Relaxed structures from a DFT study of the (33-62) twin boundary in WC-type TaN

They can include metastable forms and reference structures, such as a clean host or a free molecule. Learned potentials proposed many of the starting structures, and made any amorphous part.

One form of the boundary (54 N and 54 Ta atoms), relaxed in r2SCAN:
108
Lattice="5.0862 0 0 0 9.1389 0 0 0 26.2419" pbc="T T T"
Ta 4.046 0.872 0.322
N 4.899 5.434 0.271
Ta 1.504 4.058 0.743
N 2.348 8.643 0.772
N 4.895 2.695 1.22
Ta 4.047 7.274 1.217
Ta 1.504 1.345 1.725
N 2.351 5.91 1.668
Ta 4.06 4.529 2.108
N 4.888 9.117 2.155
N 2.35 3.155 2.648
Ta 1.508 7.746 2.616
N 4.904 6.382 3.033
Ta 4.044 1.841 3.135
Ta 1.51 4.992 3.512
N 2.328 0.456 3.565
N 4.916 3.707 3.896
Ta 4.034 8.216 4.01
N 2.362 6.852 4.494
Ta 1.459 2.33 4.632
N 4.962 0.85 4.776
Ta 4.033 5.427 4.819
N 2.396 4.174 5.376
Ta 1.448 8.689 5.413
N 4.992 7.219 5.684
Ta 1.351 5.727 6.264
Ta 3.825 1.315 6.397
N 0.141 2.735 6.944
Ta 3.676 4.293 7.402
N 2.722 8.874 7.416
Ta 4.171 7.431 7.46
Ta 1.09 0.995 7.892
N 0.195 5.608 8
N 2.738 2.427 8.275
Ta 1.059 3.764 8.737
N 0.214 8.392 8.886
Ta 3.582 0.536 9.266
N 2.715 5.053 9.289
N 0.193 1.916 9.713
Ta 1.094 6.502 9.697
Ta 3.573 3.291 10.149
N 2.708 7.891 10.242
N 0.197 4.685 10.614
Ta 1.043 0.078 10.666
N 2.733 1.446 11.105
Ta 3.575 6.027 11.061
N 0.188 7.366 11.545
Ta 1.037 2.817 11.551
N 2.743 4.187 12.014
Ta 3.573 8.738 12.041
N 0.191 0.976 12.501
Ta 1.039 5.551 12.464
Ta 3.582 2.343 12.946
N 2.737 6.908 12.959
N 0.187 3.705 13.392
Ta 1.04 8.267 13.443
N 2.738 0.496 13.893
Ta 3.582 5.081 13.864
Ta 1.039 1.865 14.338
N 0.191 6.444 14.341
N 2.736 3.228 14.789
Ta 3.582 7.794 14.846
Ta 1.026 4.61 15.229
N 0.198 0.022 15.276
Ta 3.578 1.393 15.737
N 2.736 5.983 15.769
N 0.182 2.756 16.154
Ta 1.042 7.297 16.256
Ta 3.576 4.147 16.633
N 2.759 8.683 16.686
N 0.17 5.432 17.017
Ta 1.053 0.922 17.131
N 2.725 2.287 17.615
Ta 3.627 6.809 17.753
Ta 1.053 3.712 17.94
N 0.124 8.289 17.897
Ta 3.638 0.45 18.534
N 2.69 4.965 18.497
N 0.094 1.92 18.805
Ta 3.735 3.412 19.384
Ta 1.261 7.824 19.518
N 4.945 6.404 20.065
N 2.364 0.264 20.537
Ta 1.41 4.846 20.523
Ta 0.915 1.708 20.581
Ta 3.996 8.144 21.013
N 4.891 3.531 21.12
N 2.349 6.712 21.396
Ta 4.028 5.375 21.858
N 4.872 0.747 22.007
N 2.372 4.086 22.409
Ta 1.504 8.603 22.387
Ta 3.992 2.636 22.818
N 4.893 7.223 22.834
Ta 1.513 5.848 23.27
N 2.378 1.248 23.363
N 4.889 4.454 23.735
Ta 4.043 9.061 23.787
Ta 1.512 3.112 24.182
N 2.353 7.693 24.226
N 4.898 1.773 24.666
Ta 4.049 6.322 24.672
N 2.343 4.952 25.135
Ta 1.513 0.401 25.162
Ta 4.047 3.588 25.585
N 4.896 8.163 25.622
N 2.349 2.231 26.08
Ta 1.505 6.796 26.067

One form of the boundary (56 N and 56 Ta atoms), relaxed in r2SCAN:
112
Lattice="5.0862 0 0 0 9.1389 0 0 0 27.4923" pbc="T T T"
N 1.07 2.908 0.381
Ta 0.229 7.487 0.438
Ta 2.768 1.539 0.821
N 3.601 6.144 0.88
N 1.111 0.205 1.243
Ta 0.221 4.746 1.327
N 3.607 3.387 1.768
Ta 2.737 7.973 1.803
Ta 0.241 1.994 2.215
N 1.085 6.502 2.217
N 3.595 0.719 2.593
Ta 2.726 5.242 2.763
N 1.056 3.842 3.187
Ta 2.742 2.447 3.581
N 3.479 7.143 3.601
N 1.136 1.19 4.104
Ta 0.119 5.662 4.087
Ta 4.671 9.029 4.132
N 3.689 4.218 4.418
N 0.635 7.461 4.892
Ta 0.107 2.836 5.057
Ta 2.486 7.378 5.41
N 3.847 8.936 5.935
Ta 2.836 4.563 6.172
Ta 2.4 1.366 6.276
N 3.99 2.694 6.805
Ta 4.873 7.113 6.788
N 1.484 8.629 7.19
Ta 4.896 0.842 7.607
N 3.99 5.426 7.763
N 1.456 2.123 8.146
Ta 2.336 6.73 8.172
Ta 4.908 3.582 8.521
N 4.024 8.107 8.593
Ta 2.311 0.353 9.022
N 1.441 4.946 9.102
N 4.026 1.752 9.471
Ta 4.865 6.269 9.53
Ta 2.308 3.089 9.927
N 1.465 7.654 9.986
N 4.016 4.419 10.406
Ta 4.863 9.023 10.421
N 1.479 1.255 10.889
Ta 2.309 5.799 10.908
Ta 4.866 2.611 11.338
N 4.016 7.181 11.363
N 1.478 3.959 11.823
Ta 2.318 8.55 11.806
N 4.018 0.782 12.276
Ta 4.865 5.329 12.295
N 1.47 6.697 12.742
Ta 2.325 2.13 12.76
N 4.024 3.491 13.211
Ta 4.851 8.08 13.197
N 1.466 0.315 13.682
Ta 2.322 4.857 13.682
N 4.016 6.231 14.127
Ta 4.857 1.652 14.185
N 1.485 2.995 14.626
Ta 2.318 7.6 14.567
N 3.976 8.934 14.989
Ta 4.865 4.393 15.073
Ta 2.349 1.166 15.549
N 1.479 5.752 15.514
N 4.001 2.637 15.963
Ta 4.845 7.145 15.961
N 1.491 8.42 16.34
Ta 2.361 3.896 16.509
N 4.03 5.297 16.934
N 1.607 1.996 17.347
Ta 2.344 6.692 17.327
Ta 4.968 3.477 17.833
Ta 0.415 0.11 17.878
N 3.95 7.949 17.85
N 1.398 4.921 18.164
N 4.451 1.678 18.638
Ta 4.979 6.303 18.804
Ta 2.6 1.76 19.157
N 1.239 0.203 19.682
Ta 2.25 4.575 19.918
Ta 2.686 7.773 20.022
Ta 0.214 2.026 20.535
N 1.096 6.445 20.551
N 3.603 0.51 20.936
Ta 0.19 8.297 21.353
N 1.096 3.713 21.509
Ta 2.751 2.409 21.918
N 3.63 7.016 21.893
N 1.062 1.032 22.339
Ta 0.179 5.556 22.268
N 3.645 4.193 22.848
Ta 2.775 8.786 22.768
N 1.06 7.387 23.217
Ta 0.221 2.87 23.276
N 3.622 1.485 23.732
Ta 2.778 6.049 23.674
Ta 0.224 0.116 24.168
N 1.07 4.72 24.152
N 3.607 7.884 24.636
Ta 2.777 3.34 24.654
N 1.07 1.958 25.109
Ta 0.22 6.528 25.084
Ta 2.768 0.589 25.552
N 3.609 5.18 25.569
Ta 0.221 3.81 26.041
N 1.068 8.356 26.022
N 3.616 2.442 26.488
Ta 2.761 7.009 26.506
Ta 0.235 1.059 26.943
N 1.062 5.648 26.957
Ta 2.765 4.282 27.428
N 3.62 8.824 27.428

One form of the boundary (104 N and 104 Ta atoms), relaxed in r2SCAN:
208
Lattice="10.1724 0 0 0 9.1389 0 0 0 25.5634" pbc="T T T"
N 1.061 2.433 0.002
Ta 7.843 1.063 0.444
Ta 2.751 1.069 0.467
N 3.606 5.62 0.486
N 8.693 5.619 0.466
N 1.061 8.847 0.907
N 6.15 8.837 0.894
Ta 0.21 4.273 0.955
Ta 5.312 4.27 0.961
Ta 7.854 7.466 1.342
N 3.592 2.923 1.417
N 8.68 2.91 1.388
Ta 2.762 7.472 1.368
Ta 5.303 1.528 1.849
N 6.19 6.128 1.775
Ta 0.212 1.539 1.855
N 1.056 6.093 1.882
N 3.602 0.176 2.291
N 8.694 0.177 2.273
Ta 7.809 4.76 2.313
Ta 2.749 4.776 2.402
N 6.18 3.289 2.726
Ta 5.325 7.924 2.738
N 1.027 3.396 2.803
Ta 0.218 7.94 2.766
N 8.713 6.609 3.136
N 3.609 6.651 3.135
Ta 2.736 2.037 3.308
Ta 7.819 2.001 3.258
N 1.059 0.629 3.714
N 6.148 0.624 3.699
Ta 0.124 5.272 3.784
N 8.653 3.855 4.038
N 3.558 3.898 4.118
Ta 2.736 8.372 4.109
Ta 7.837 8.354 4.099
Ta 5.237 2.469 4.608
N 1.068 7.118 4.603
N 6.252 7.13 4.64
Ta 0.118 2.389 4.652
Ta 4.705 5.846 4.68
N 3.706 1.017 4.927
N 8.756 0.993 4.923
N 0.653 4.185 5.432
N 5.808 4.292 5.38
Ta 0.109 8.72 5.575
Ta 5.194 8.777 5.569
Ta 7.705 4.32 5.838
Ta 2.518 4.168 5.891
N 8.983 5.794 6.423
N 3.878 5.729 6.466
Ta 2.838 1.336 6.675
Ta 7.926 1.379 6.67
Ta 2.419 7.294 6.776
Ta 7.502 7.312 6.798
Ta 4.929 3.919 7.273
Ta 9.983 3.956 7.279
N 4.014 8.634 7.314
N 9.095 8.643 7.304
N 1.502 5.434 7.693
N 6.579 5.446 7.72
Ta 4.906 6.777 8.129
Ta 9.985 6.775 8.089
N 4.016 2.234 8.249
N 9.088 2.244 8.247
N 1.463 8.068 8.642
Ta 2.359 3.534 8.659
Ta 7.436 3.548 8.653
N 6.545 8.066 8.661
Ta 4.935 0.39 9.012
Ta 10.008 0.387 9.009
N 4.043 4.908 9.098
N 9.121 4.916 9.104
Ta 2.32 6.294 9.519
Ta 7.41 6.293 9.537
N 1.452 1.75 9.58
N 6.544 1.749 9.596
Ta 4.882 3.077 10.023
Ta 9.959 3.078 10.021
N 4.037 7.696 9.968
N 9.121 7.697 9.969
Ta 2.316 9.032 10.414
Ta 7.404 9.031 10.427
N 1.476 4.46 10.485
N 6.566 4.457 10.498
N 4.026 1.224 10.888
N 9.112 1.225 10.892
Ta 4.878 5.819 10.933
Ta 9.961 5.822 10.93
Ta 2.315 2.61 11.384
Ta 7.407 2.607 11.399
N 1.487 7.195 11.38
N 6.579 7.193 11.398
Ta 4.877 8.554 11.823
Ta 9.957 8.553 11.824
N 4.032 3.997 11.867
N 9.113 3.993 11.877
N 1.482 0.761 12.285
N 6.576 0.759 12.302
Ta 2.336 5.347 12.322
Ta 7.415 5.339 12.347
Ta 4.863 2.144 12.775
Ta 9.952 2.14 12.778
N 4.033 6.712 12.771
N 9.111 6.706 12.784
N 1.48 3.52 13.248
Ta 2.329 8.076 13.226
Ta 7.422 8.07 13.249
N 6.566 3.519 13.268
N 4.022 0.302 13.676
N 9.111 0.292 13.688
Ta 4.861 4.869 13.742
Ta 9.962 4.866 13.737
Ta 2.318 1.672 14.123
Ta 7.41 1.667 14.15
N 1.492 6.229 14.17
N 6.58 6.216 14.199
N 3.982 3.011 14.557
Ta 4.87 7.611 14.631
Ta 9.96 7.6 14.637
N 9.117 3.046 14.664
Ta 2.363 4.379 15.094
N 1.478 8.962 15.054
N 6.57 8.963 15.072
Ta 7.423 4.362 15.184
Ta 4.847 1.215 15.52
Ta 9.954 1.199 15.548
N 3.993 5.85 15.508
N 9.145 5.743 15.585
N 1.46 2.53 15.918
N 6.564 2.488 15.917
Ta 2.353 7.138 16.039
Ta 7.437 7.102 16.09
N 4.024 8.515 16.48
N 9.113 8.51 16.496
Ta 10.049 3.866 16.566
N 1.519 5.284 16.819
Ta 2.336 0.785 16.881
Ta 7.436 0.767 16.891
N 6.615 5.241 16.9
N 3.92 2.009 17.422
N 9.105 2.021 17.385
Ta 4.935 6.67 17.389
Ta 10.054 6.75 17.434
Ta 5.467 3.293 17.462
N 1.416 8.146 17.705
N 6.467 8.122 17.708
N 4.365 4.846 18.162
N 9.519 4.954 18.214
Ta 4.979 0.362 18.351
Ta 10.064 0.419 18.357
Ta 2.467 4.819 18.62
Ta 7.654 4.971 18.673
N 1.19 3.345 19.205
N 6.294 3.41 19.248
Ta 2.247 7.76 19.452
Ta 7.335 7.803 19.457
Ta 2.67 1.827 19.579
Ta 7.754 1.845 19.558
N 1.078 0.496 20.086
N 6.158 0.505 20.096
Ta 0.189 5.183 20.06
Ta 5.243 5.22 20.055
N 3.593 3.693 20.502
N 8.67 3.705 20.475
Ta 0.187 2.364 20.871
Ta 5.266 2.362 20.911
N 1.084 6.895 21.029
N 6.157 6.905 21.031
N 3.627 1.072 21.443
N 8.709 1.071 21.424
Ta 2.737 5.59 21.435
Ta 7.814 5.605 21.441
Ta 5.237 8.748 21.793
Ta 0.164 8.752 21.791
N 1.051 4.223 21.886
N 6.129 4.231 21.879
Ta 2.763 2.846 22.319
Ta 7.852 2.845 22.301
N 3.628 7.39 22.378
N 8.721 7.389 22.361
N 6.135 1.443 22.749
N 1.051 1.442 22.751
Ta 0.213 6.06 22.802
Ta 5.29 6.062 22.805
Ta 2.768 0.108 23.208
Ta 7.856 0.106 23.195
N 3.606 4.682 23.279
N 8.696 4.679 23.267
Ta 0.212 3.317 23.711
Ta 5.294 3.32 23.715
N 1.06 7.913 23.674
N 6.146 7.915 23.669
N 3.593 1.946 24.179
N 8.685 1.944 24.162
Ta 2.765 6.532 24.181
Ta 7.857 6.529 24.166
Ta 0.215 0.586 24.606
Ta 5.296 0.585 24.605
N 6.141 5.142 24.648
N 1.06 5.146 24.659
Ta 2.758 3.8 25.129
Ta 7.836 3.792 25.103
N 3.596 8.38 25.084
N 8.69 8.378 25.067
N 6.139 2.427 25.552
Ta 0.221 6.999 25.559
Ta 5.309 6.995 25.557

One form of the boundary (52 N and 52 Ta atoms), relaxed in r2SCAN:
104
Lattice="5.0862 0 0 0 9.1389 0 0 0 25.5062" pbc="T T T"
N 1.057 2.422 0.015
Ta 0.216 6.992 0.012
Ta 2.752 1.059 0.472
N 3.6 5.62 0.486
N 1.059 8.84 0.917
Ta 0.21 4.267 0.973
N 3.592 2.898 1.41
Ta 2.766 7.461 1.373
Ta 0.212 1.529 1.868
N 1.061 6.088 1.905
N 3.605 0.171 2.291
Ta 2.755 4.755 2.361
N 1.049 3.385 2.814
Ta 0.219 7.934 2.779
N 3.64 6.622 3.164
Ta 2.746 1.999 3.297
N 1.07 0.611 3.717
Ta 0.143 5.275 3.816
N 3.628 3.816 4.058
Ta 2.744 8.332 4.111
N 1.086 7.122 4.626
Ta 0.156 2.397 4.66
N 3.696 0.988 4.928
N 0.736 4.205 5.428
Ta 0.12 8.726 5.582
Ta 2.646 4.312 5.793
N 3.914 5.809 6.404
Ta 2.821 1.356 6.657
Ta 2.421 7.298 6.802
Ta 4.954 3.957 7.256
N 4.025 8.642 7.298
N 1.503 5.459 7.712
Ta 4.896 6.773 8.095
N 4.013 2.249 8.223
Ta 2.364 3.551 8.633
N 1.453 8.07 8.649
Ta 4.93 0.395 8.996
N 4.047 4.916 9.086
Ta 2.325 6.299 9.524
N 1.456 1.754 9.58
Ta 4.881 3.083 10.006
N 4.036 7.709 9.958
Ta 2.315 9.039 10.407
N 1.483 4.462 10.479
N 4.026 1.232 10.876
Ta 4.877 5.825 10.919
Ta 2.322 2.614 11.38
N 1.49 7.201 11.379
Ta 4.873 8.56 11.812
N 4.032 3.995 11.861
N 1.487 0.768 12.282
Ta 2.336 5.35 12.317
Ta 4.87 2.147 12.765
N 4.029 6.717 12.768
N 1.486 3.519 13.239
Ta 2.335 8.08 13.225
N 4.028 0.299 13.67
Ta 4.876 4.871 13.726
Ta 2.32 1.677 14.127
N 1.494 6.24 14.163
Ta 4.874 7.609 14.621
N 4.026 3.051 14.659
N 1.481 8.968 15.044
Ta 2.332 4.384 15.114
Ta 4.868 1.205 15.532
N 4.038 5.754 15.568
N 1.446 2.517 15.918
Ta 2.34 7.14 16.05
N 4.016 8.528 16.47
Ta 4.943 3.864 16.569
N 1.458 5.323 16.811
Ta 2.342 0.807 16.864
N 4 2.017 17.38
Ta 4.93 6.742 17.413
N 1.39 8.151 17.681
N 4.35 4.933 18.181
Ta 4.966 0.413 18.335
Ta 2.44 4.827 18.546
N 1.172 3.33 19.157
Ta 2.266 7.783 19.41
Ta 2.665 1.841 19.555
Ta 0.132 5.182 20.009
N 1.062 0.497 20.051
N 3.583 3.679 20.465
Ta 0.19 2.366 20.848
N 1.073 6.889 20.976
N 3.633 1.069 21.402
Ta 2.722 5.588 21.386
Ta 0.156 8.744 21.749
N 1.039 4.223 21.839
Ta 2.761 2.84 22.277
N 3.63 7.385 22.333
N 1.05 1.43 22.711
Ta 0.205 6.056 22.759
Ta 2.772 0.1 23.161
N 3.603 4.677 23.232
N 1.06 7.907 23.629
Ta 0.21 3.313 23.672
N 3.596 1.938 24.132
Ta 2.764 6.525 24.133
Ta 0.213 0.579 24.565
N 1.055 5.144 24.615
N 3.599 8.371 25.035
Ta 2.75 3.789 25.07

The cleaved cell (54 N and 54 Ta atoms, net moment 5 μB), relaxed in r2SCAN:
108
Lattice="5.0862 0 0 0 9.1389 0 0 0 39.2419" pbc="T T F"
Ta 3.734 1.463 6.747
N 0.057 2.82 7.198
N 2.778 8.868 7.518
Ta 3.717 4.31 7.612
Ta 4.262 7.524 7.573
Ta 1.053 0.995 7.968
N 0.145 5.641 8.019
N 2.738 2.395 8.409
Ta 1.039 3.764 8.857
N 0.231 8.405 8.98
Ta 3.568 0.535 9.402
N 2.686 5.053 9.365
Ta 1.064 6.5 9.742
N 0.217 1.915 9.831
Ta 3.567 3.28 10.281
N 2.688 7.89 10.364
N 0.19 4.681 10.713
Ta 1.04 0.071 10.775
N 2.728 1.445 11.224
Ta 3.564 6.031 11.15
N 0.178 7.359 11.642
Ta 1.035 2.815 11.663
N 2.735 4.19 12.115
Ta 3.565 8.731 12.155
N 0.186 0.972 12.605
Ta 1.031 5.552 12.56
Ta 3.579 2.34 13.06
N 2.73 6.902 13.057
N 0.182 3.705 13.495
Ta 1.034 8.263 13.547
N 2.735 0.494 13.999
Ta 3.575 5.081 13.963
Ta 1.037 1.863 14.446
N 0.185 6.44 14.44
N 2.732 3.228 14.893
Ta 3.58 7.792 14.951
Ta 1.024 4.61 15.33
N 0.196 0.02 15.381
Ta 3.577 1.392 15.842
N 2.734 5.982 15.87
N 0.181 2.756 16.257
Ta 1.041 7.295 16.362
Ta 3.574 4.147 16.737
N 2.759 8.683 16.789
N 0.17 5.431 17.119
Ta 1.052 0.92 17.235
N 2.724 2.287 17.718
Ta 3.624 6.809 17.855
Ta 1.052 3.712 18.042
N 0.123 8.288 18.002
Ta 3.637 0.451 18.638
N 2.688 4.966 18.603
N 0.091 1.919 18.904
Ta 3.738 3.413 19.49
Ta 1.268 7.822 19.619
N 4.951 6.401 20.17
N 2.372 0.258 20.641
Ta 1.419 4.837 20.629
Ta 0.923 1.701 20.667
Ta 4.004 8.141 21.119
N 4.898 3.523 21.228
N 2.356 6.707 21.504
Ta 4.035 5.372 21.963
N 4.884 0.748 22.11
N 2.38 4.082 22.519
Ta 1.511 8.601 22.491
Ta 4 2.634 22.923
N 4.901 7.221 22.941
Ta 1.521 5.847 23.375
N 2.388 1.247 23.469
N 4.894 4.455 23.843
Ta 4.052 9.059 23.892
Ta 1.519 3.11 24.287
N 2.361 7.692 24.332
N 4.905 1.769 24.776
Ta 4.056 6.32 24.778
N 2.353 4.95 25.239
Ta 1.524 0.397 25.265
Ta 4.056 3.586 25.693
N 4.905 8.16 25.731
N 2.362 2.227 26.182
Ta 1.511 6.795 26.171
N 4.905 5.431 26.624
Ta 4.059 0.868 26.668
Ta 1.516 4.056 27.08
N 2.361 8.64 27.122
N 4.908 2.692 27.567
Ta 4.049 7.271 27.572
N 2.358 5.911 28.007
Ta 1.521 1.344 28.063
Ta 4.069 4.524 28.466
N 4.892 9.115 28.514
N 2.373 3.167 28.965
Ta 1.509 7.744 28.959
N 4.876 6.367 29.399
Ta 4.083 1.822 29.484
Ta 1.517 5.006 29.827
N 2.376 0.484 29.946
N 4.94 3.688 30.261
Ta 4.055 8.213 30.402
N 2.335 6.827 30.814
Ta 1.466 2.308 30.855
N 5.037 0.886 31.174
Ta 4.074 5.413 31.236
N 2.276 4.212 31.713
Ta 1.383 8.646 31.671
N 4.994 7.213 32.016
Ta 1.356 5.797 32.494

The cleaved cell (54 N and 54 Ta atoms, net moment 2.2 μB), relaxed in r2SCAN:
108
Lattice="5.0862 0 0 0 9.1389 0 0 0 39.2419" pbc="T T F"
N 2.752 2.233 6.837
Ta 1.325 3.483 7.143
N 0.203 8.36 7.249
Ta 3.75 0.414 7.584
N 2.563 5.02 7.676
Ta 1.035 6.482 7.993
N 0.143 1.947 8.134
Ta 3.596 3.261 8.517
N 2.692 7.953 8.528
N 0.153 4.681 8.892
Ta 1.026 0.077 8.963
Ta 3.538 6.022 9.349
N 2.748 1.443 9.462
Ta 1.033 2.813 9.899
N 0.188 7.387 9.874
N 2.739 4.187 10.346
Ta 3.572 8.751 10.359
N 0.193 0.974 10.837
Ta 1.021 5.561 10.776
Ta 3.583 2.339 11.291
N 2.726 6.914 11.264
N 0.184 3.715 11.719
Ta 1.04 8.27 11.761
N 2.735 0.496 12.22
Ta 3.573 5.088 12.178
Ta 1.037 1.866 12.673
N 0.182 6.447 12.655
N 2.731 3.235 13.116
Ta 3.579 7.797 13.167
Ta 1.024 4.618 13.549
N 0.196 0.024 13.6
Ta 3.579 1.398 14.065
N 2.734 5.988 14.084
N 0.181 2.764 14.479
Ta 1.042 7.303 14.579
Ta 3.574 4.155 14.956
N 2.761 8.688 15.009
N 0.169 5.438 15.337
Ta 1.053 0.926 15.457
N 2.725 2.295 15.938
Ta 3.627 6.817 16.076
N 0.126 8.295 16.221
Ta 1.052 3.72 16.261
N 2.689 4.974 16.821
Ta 3.637 0.457 16.857
N 0.092 1.925 17.124
Ta 3.738 3.42 17.71
Ta 1.266 7.826 17.839
N 4.949 6.408 18.385
Ta 1.418 4.843 18.848
N 2.37 0.267 18.858
Ta 0.921 1.709 18.89
Ta 4.003 8.148 19.338
N 4.896 3.529 19.449
N 2.354 6.714 19.72
Ta 4.033 5.379 20.181
N 4.881 0.757 20.329
N 2.378 4.09 20.739
Ta 1.509 8.61 20.71
Ta 3.994 2.642 21.145
N 4.899 7.229 21.157
Ta 1.518 5.854 21.594
N 2.384 1.258 21.689
N 4.891 4.463 22.062
Ta 4.048 9.068 22.111
Ta 1.516 3.12 22.512
N 2.357 7.702 22.549
N 4.899 1.779 22.994
Ta 4.053 6.328 22.994
Ta 1.518 0.408 23.489
N 2.348 4.956 23.46
Ta 4.051 3.595 23.914
N 4.898 8.172 23.943
N 2.354 2.237 24.408
Ta 1.507 6.803 24.389
N 4.902 5.438 24.836
Ta 4.05 0.88 24.889
Ta 1.509 4.065 25.312
N 2.352 8.653 25.338
N 4.9 2.702 25.792
Ta 4.049 7.281 25.778
N 2.351 5.913 26.228
Ta 1.511 1.353 26.299
Ta 4.065 4.536 26.671
N 4.888 9.127 26.718
N 2.359 3.164 27.235
Ta 1.503 7.75 27.172
N 4.916 6.395 27.575
Ta 4.057 1.843 27.708
Ta 1.509 5.014 28.095
N 2.337 0.469 28.162
N 4.933 3.703 28.459
Ta 4.032 8.22 28.581
N 2.331 6.835 28.984
Ta 1.482 2.331 29.202
N 5.007 0.836 29.294
Ta 4.003 5.436 29.343
N 2.326 4.243 29.985
Ta 1.456 8.659 30.005
N 4.954 7.219 30.237
Ta 1.33 5.851 30.944
Ta 3.959 1.16 30.972
N 0.119 2.685 31.485
Ta 3.806 4.173 31.66
Ta 3.697 7.272 31.772
Ta 1.532 1.418 32.202
N 2.901 9.1 32.31
N 4.85 5.663 32.405
